Relaxed structures from a DFT study of the fcc Ir(111) / 12.1 F atoms per nm² / fcc Ir(111) junction

They can include metastable forms and reference structures, such as a clean host or a free molecule. Learned potentials proposed many of the starting structures, and made any amorphous part.

One of the parted halves (F4Ir46), relaxed in r2SCAN with the first 18 atoms held:
50
Lattice="8.1564 0 0 -4.0782 7.0637 0 0 0 36" pbc="T T F"
Ir 1.359 0.785 26.017
Ir 4.078 0.785 26.017
Ir 6.797 0.785 26.017
Ir 0 3.139 26.017
Ir 2.719 3.139 26.017
Ir 5.437 3.139 26.017
Ir -1.36 5.494 26.017
Ir 1.359 5.494 26.017
Ir 4.078 5.494 26.017
Ir 0 1.569 28.236
Ir 2.719 1.569 28.236
Ir 5.437 1.569 28.236
Ir -1.36 3.924 28.236
Ir 1.359 3.924 28.236
Ir 4.078 3.924 28.236
Ir -2.719 6.279 28.236
Ir 0 6.279 28.236
Ir 2.718 6.279 28.236
F 2.73 6.281 15.738
F 1.318 0.759 17.467
F 0.019 3.14 17.467
F -1.352 5.504 17.467
Ir 2.724 6.281 17.576
Ir 1.372 0.791 19.391
Ir 4.096 0.81 19.443
Ir 6.773 0.862 19.388
Ir 0.019 3.137 19.383
Ir 2.75 3.14 19.443
Ir 5.38 3.105 19.436
Ir 4.133 5.433 19.389
Ir -1.351 5.51 19.383
Ir 1.311 5.465 19.393
Ir 0.004 1.568 21.549
Ir -2.717 6.281 21.549
Ir 2.706 1.562 21.587
Ir 5.449 1.564 21.605
Ir -1.343 3.932 21.564
Ir 1.348 3.93 21.575
Ir 4.08 3.935 21.605
Ir 0 6.264 21.575
Ir 2.72 6.278 21.646
Ir 2.716 0.008 23.817
Ir 5.437 0.008 23.812
Ir 1.366 2.347 23.817
Ir 4.077 2.353 23.838
Ir 6.791 2.352 23.805
Ir -0.003 4.707 23.808
Ir 2.725 4.704 23.812
Ir 5.433 4.705 23.806
Ir 4.077 7.062 23.81
